Relaxed structures: Zn3Ba on amorphous SiO2

The learned potential PET-MAD made the oxide and the electrode by melting and quenching. DFT then relaxed the atoms toward forces of 0.1 eV/Å.

A periodic stack of oxide and electrode (Ba11O68Si34Zn34), relaxed in r2SCAN:
147
Lattice="10.5 0 0 0 10.5 0 0 0 26.754" pbc="T T T"
Si 7.373 8.137 0.151
O 6.851 6.605 0.333
O 2.154 6.441 0.486
O 5.33 4.401 0.65
Si 3.357 7.465 0.842
Si 5.049 2.841 0.961
O 6.52 2.168 1.114
O 9.164 2.973 1.159
Si 0.105 3.71 1.339
Si 5.869 5.77 1.317
O 1.359 2.727 1.642
O 4.566 6.689 1.582
O 7.849 8.696 1.586
O 2.958 8.665 1.837
Si 7.929 2.232 1.921
O 8.406 0.723 2.16
O 4.049 2.673 2.235
O 2.389 0.586 2.608
Si 2.535 2.191 2.611
O 10.461 4.728 2.587
O 6.696 5.411 2.669
Si 8.329 9.727 2.724
Si 2.779 9.609 3.119
O 9.808 9.281 3.167
O 7.604 2.995 3.322
Si 7.265 4.48 3.872
O 10.48 6.891 4.017
O 7.366 9.721 4.028
O 2.316 2.774 4.103
Si 10.206 5.317 4.06
O 1.696 8.905 4.081
O 4.079 9.798 4.081
Si 0.166 8.454 4.244
O 8.652 5.073 4.489
O 4.879 6.767 4.782
O 6.097 4.384 5.016
O 0.787 4.692 5.106
O 0.324 0.878 5.242
Si 2.085 3.759 5.351
Si 4.896 5.316 5.575
Si 7.076 9.867 5.611
O 3.458 4.584 5.657
Si 4.202 10.113 5.667
O 10.197 8.827 5.762
O 5.706 0.231 5.866
O 2.96 0.5 6.225
Si 5.309 7.577 6.164
O 6.744 8.344 6.152
Si 9.981 10.355 6.259
O 8.367 0.051 6.37
Si 1.483 1.18 6.395
O 4.181 8.702 6.521
O 1.724 2.771 6.618
O 5.317 6.132 7.005
O 0.545 0.301 7.5
Ba 2.552 9.712 9.548
Ba 6.448 5.962 9.798
Ba 0.999 4.554 9.947
Zn 3.072 6.816 10.93
Zn 3.924 2.938 11.031
Ba 8.942 0.754 11.275
Zn 0.723 7.678 11.671
Zn 1.751 1.757 11.778
Zn 6.256 3.388 11.774
Zn 8.557 4.185 11.787
Zn 5.024 7.912 11.923
Zn 9.022 6.591 12.393
Zn 4.456 5.217 12.52
Zn 1.228 9.979 12.563
Ba 4.828 0.421 12.908
Zn 0.205 3.572 12.923
Zn 1.942 5.741 12.971
Zn 7.234 8.233 12.993
Zn 2.736 3.426 13.283
Zn 2.873 8.22 13.255
Zn 6.88 5.541 13.54
Zn 9.671 8.943 13.537
Zn 7.798 2.59 13.767
Zn 5.362 3.408 14.279
Zn 7.947 0.104 14.448
Zn 0.075 6.634 14.355
Zn 5.144 7.638 14.427
Zn 9.069 4.602 14.594
Zn 1.119 8.67 15.184
Ba 0.726 1.322 15.349
Zn 0.994 4.62 15.395
Zn 2.775 6.562 15.39
Zn 3.343 3.75 15.685
Zn 5.415 5.478 15.772
Zn 3.419 9.33 15.804
Zn 5.856 9.911 15.939
Zn 4.251 1.402 16.049
Ba 8.136 7.583 16.368
Ba 7.394 2.841 17.012
Zn 4.729 7.553 17.07
Zn 3.536 5.378 17.571
Zn 4.159 3.044 17.979
Ba 1.427 7.785 18.649
O 7.959 4.304 19.104
Ba 4.902 10.252 19.16
O 9.675 6.35 19.308
Si 8.864 7.936 19.504
Ba 5.804 5.547 19.819
Si 9.119 4.971 19.959
O 2.534 9.852 20.032
O 0.947 1.54 20.235
O 10.424 4.019 20.26
O 9.851 8.272 20.913
Si 1.821 0.368 21.002
Si 0.156 2.667 21.087
O 9.215 2.076 21.482
O 8.485 5.319 21.467
O 2.919 1.278 21.881
O 6.707 1.683 22.019
O 0.789 10.166 22.088
Si 9.967 9.221 22.182
O 8.607 10.137 22.282
Si 8.255 1.184 22.387
O 0.972 2.909 22.495
O 6.377 6.442 22.537
O 3.645 6.504 22.74
O 3.355 3.874 22.845
Si 7.699 5.49 22.835
Si 2.485 2.481 22.884
O 7.031 4.099 23.323
Si 6.715 2.531 23.456
Si 5.105 6.762 23.488
O 10.009 8.382 23.573
Si 3.37 5.204 23.763
O 8.092 1.756 23.938
O 8.581 6.168 24.001
O 5.316 8.228 24.092
O 5.379 2.281 24.282
O 2.742 1.931 24.396
O 4.795 5.534 24.554
Si 9.435 7.376 24.681
O 2.149 5.235 24.808
Si 4.167 1.551 25.059
O 4.355 10.457 25.056
O 0.186 6.788 25.504
Si 4.899 9.01 25.451
O 8.509 8.148 25.767
Si 1.255 5.746 26.073
O 3.765 8.13 26.18
O 6.177 9.12 26.424
O 4.21 2.117 26.555
O 0.466 4.504 26.738

A periodic stack of oxide and electrode (Ba11O68Si34Zn34), relaxed in r2SCAN:
147
Lattice="10.5 0 0 0 10.5 0 0 0 27.1419" pbc="T T T"
O 4.978 1.261 0.19
Si 9.316 7.244 0.788
O 7.866 7.93 1.025
O 2.931 0.06 1.116
Si 6.357 8.484 1.125
O 10.391 8.282 1.374
O 9.671 5.846 1.548
Si 5.473 0.984 1.709
O 6.176 10.017 1.744
O 5.612 7.383 2.036
O 0.808 0.002 2.225
O 6.175 2.326 2.373
O 1.726 5.53 2.544
Si 2.353 0.462 2.636
Si 10.394 9.28 2.62
O 4.171 1.286 2.795
Si 0.118 5.303 2.775
O 10.41 3.711 2.918
O 3.937 3.976 2.89
O 8.876 9.705 3.072
O 1.776 1.857 3.35
Si 4.869 2.744 3.335
Si 2.947 5.126 3.558
Si 5.421 6.929 3.556
O 3.91 6.421 3.747
O 2.917 9.844 3.739
O 9.48 1.555 3.898
Si 0.334 2.47 3.88
O 0.528 8.638 3.968
O 10.15 6.07 4.124
O 6.467 5.827 4.175
Si 8.71 0.22 4.333
O 5.702 8.261 4.457
O 7.133 0.39 4.699
O 5.214 2.854 4.888
O 2.345 4.678 4.965
Si 3.203 9.787 5.327
O 0.551 2.866 5.417
Si 0.351 9.101 5.5
O 4.423 0.373 5.585
O 9.53 10.076 5.63
Si 10.001 6.287 5.724
Si 6.938 5.757 5.753
Si 6.035 0.366 5.911
O 8.402 6.358 6.004
O 1.705 9.886 6.019
Si 5.424 8.188 6.058
O 3.814 8.477 6.153
Si 1.456 3.992 6.262
O 6.896 4.242 6.282
O 0.088 7.722 6.292
Si 5.718 3.12 6.447
O 0.25 5.158 6.56
O 5.897 6.744 6.589
O 6.243 9.446 6.726
O 6.421 1.641 6.839
O 4.68 3.501 7.541
Ba 8.405 0.547 8.981
Ba 2.903 3.649 9.141
Ba 3.028 9.045 9.784
Zn 1.232 1.205 11.063
Ba 10.014 6.081 11.237
Zn 9.601 2.643 11.293
Zn 5.914 10.254 11.267
Zn 3.771 1.155 11.54
Zn 5.972 7.576 11.537
Zn 8.076 8.866 11.515
Ba 6.293 3.908 11.742
Zn 10.342 9.728 11.912
Zn 3.686 6.635 11.95
Zn 7.996 0.693 12.655
Zn 1.705 7.822 12.958
Zn 2.103 10.393 13.136
Zn 5.482 1.035 13.317
Zn 4.227 8.918 13.282
Zn 10.355 1.495 13.415
Zn 9.215 3.791 13.61
Ba 2.781 3.958 13.656
Zn 8.009 6.003 13.972
Zn 5.448 6.622 14.025
Zn 9.783 7.884 13.998
Zn 7.241 8.492 14.075
Zn 9.231 10.148 14.855
Zn 7.803 2.187 14.967
Zn 10.39 5.633 15.02
Zn 3.741 0.23 15.143
Zn 6.273 4.521 15.131
Zn 1.082 0.628 15.426
Zn 5.226 2.288 15.409
Zn 6.64 0.052 15.481
Zn 0.312 3.049 15.6
Zn 5.128 8.584 15.747
Ba 1.804 8.195 16.209
Zn 2.629 2.221 16.425
Zn 8.757 4.172 16.503
Zn 4.657 6.217 16.49
Zn 4.295 3.915 17.121
Ba 7.81 7.367 17.288
Zn 6.669 3.664 17.664
Ba 9.171 1.018 17.983
Ba 1.295 4.756 18.196
Ba 5.106 0.435 18.401
O 7.442 9.965 19.415
Si 0.131 8.679 19.525
O 6.699 7.534 20.098
O 0.226 10.314 20.127
O 1.428 8.053 20.409
O 9.239 8.192 20.356
Si 7.732 8.817 20.478
O 5.165 5.368 20.833
O 2.59 5.75 20.833
O 4.129 7.827 20.826
Si 5.518 6.955 21.043
Si 2.596 7.357 21.222
O 1.064 1.927 21.375
O 3.294 3.347 21.495
Si 0.52 0.399 21.595
Si 3.792 4.887 21.561
O 7.41 9.18 22.049
Si 1.958 2.895 22.326
O 5.996 7.106 22.587
O 1.516 10.053 22.62
O 9.783 0.275 22.697
O 1.099 4.209 22.774
O 2.442 7.433 22.843
O 3.928 5.338 23.124
Si 6.882 8.271 23.285
O 2.385 2.127 23.677
Si 0.322 10.052 23.785
Si 3.149 6.497 23.978
O 8.077 7.576 24.125
O 10.068 5.824 24.198
Si 0.808 4.777 24.29
O 5.915 9.106 24.291
O 10.449 8.59 24.358
Si 9.537 7.277 24.744
O 2.045 5.681 24.841
O 0.624 0.633 24.968
O 4.032 7.399 24.981
Si 1.535 1.99 25.062
O 0.693 3.402 25.198
Si 4.845 8.727 25.458
O 3.81 9.947 25.769
O 2.586 1.769 26.26
O 9.497 7.102 26.339
O 5.675 8.438 26.809
Si 3.541 0.615 26.877
